Relaxed surfaces of TaRh (P4/mmm)

Miller indices refer to the conventional cell with roughly a = 2.9 Å, c = 3.8 Å. A slab's termination, or an adsorbate's site, needn't be the most stable one. Unless it was free, the lattice is the bulk crystal's, which may come from another functional.

A (101) slab with H added as an adsorbate (1 H, 8 Rh and 8 Ta atoms), relaxed in RPBE with the first 8 atoms held:
17
Lattice="2.8919 4.8304 0 -2.8919 4.8304 0 0 0 21.8491" pbc="T T F"
Ta 0 0.139 6.286
Rh -1.446 2.513 6.26
Rh 1.446 2.513 6.26
Ta 0 4.97 6.286
Ta 0 3.037 8.486
Rh -1.446 5.448 8.518
Rh 1.446 5.448 8.518
Ta 0 7.867 8.486
Rh -1.446 3.752 10.798
Rh 1.446 3.778 10.804
Ta 0.005 1.315 10.868
Ta -0.005 6.146 10.868
Ta 0.001 3.346 13.046
Ta -0.001 8.176 13.046
Rh -1.446 5.741 13.099
Rh 1.446 5.633 13.165
H 1.446 7.229 14.158

A (101) slab with H added as an adsorbate (1 H, 8 Rh and 8 Ta atoms), relaxed in RPBE with the first 8 atoms held:
17
Lattice="2.8919 4.8304 0 -2.8919 4.8304 0 0 0 21.8491" pbc="T T F"
Ta 0 0.139 6.286
Rh -1.446 2.513 6.26
Rh 1.446 2.513 6.26
Ta 0 4.97 6.286
Ta 0 3.037 8.486
Rh -1.446 5.448 8.518
Rh 1.446 5.448 8.518
Ta 0 7.867 8.486
Rh -1.446 3.828 10.799
Rh 1.446 3.837 10.827
Ta 0.007 1.422 10.883
Ta -0.007 6.252 10.883
Ta -0.006 4.313 13.068
Rh 1.446 6.761 13.103
Ta 0.006 9.144 13.068
Rh -1.446 6.62 13.184
H 1.446 3.447 14.193

A (101) slab with H added as an adsorbate (1 H, 8 Rh and 8 Ta atoms), relaxed in RPBE with the first 8 atoms held:
17
Lattice="2.8919 4.8304 0 -2.8919 4.8304 0 0 0 21.8491" pbc="T T F"
Ta 0 0.139 6.286
Rh -1.446 2.513 6.26
Rh 1.446 2.513 6.26
Ta 0 4.97 6.286
Ta 0 3.037 8.486
Rh -1.446 5.448 8.518
Rh 1.446 5.448 8.518
Ta 0 7.867 8.486
Rh -1.437 3.856 10.821
Rh 1.437 3.856 10.821
Ta 0 1.45 10.859
Ta 0 6.292 10.864
Ta 0 4.482 13.047
Ta 0 9.195 13.039
Rh -1.471 6.88 13.128
Rh 1.471 6.88 13.128
H 0 1.306 14.125

A (101) slab (8 Rh and 8 Ta atoms), relaxed in RPBE with the first 8 atoms held:
16
Lattice="2.8919 4.8304 0 -2.8919 4.8304 0 0 0 21.8491" pbc="T T F"
Ta 0 0.139 6.286
Rh -1.446 2.513 6.26
Rh 1.446 2.513 6.26
Ta 0 4.97 6.286
Ta 0 3.037 8.486
Rh -1.446 5.448 8.518
Rh 1.446 5.448 8.518
Ta 0 7.867 8.486
Rh -1.446 3.756 10.794
Rh 1.446 3.756 10.792
Ta 0 1.307 10.881
Ta 0 6.137 10.881
Ta 0 3.382 13.043
Ta 0 8.212 13.043
Rh -1.446 5.765 13.128
Rh 1.446 5.762 13.128
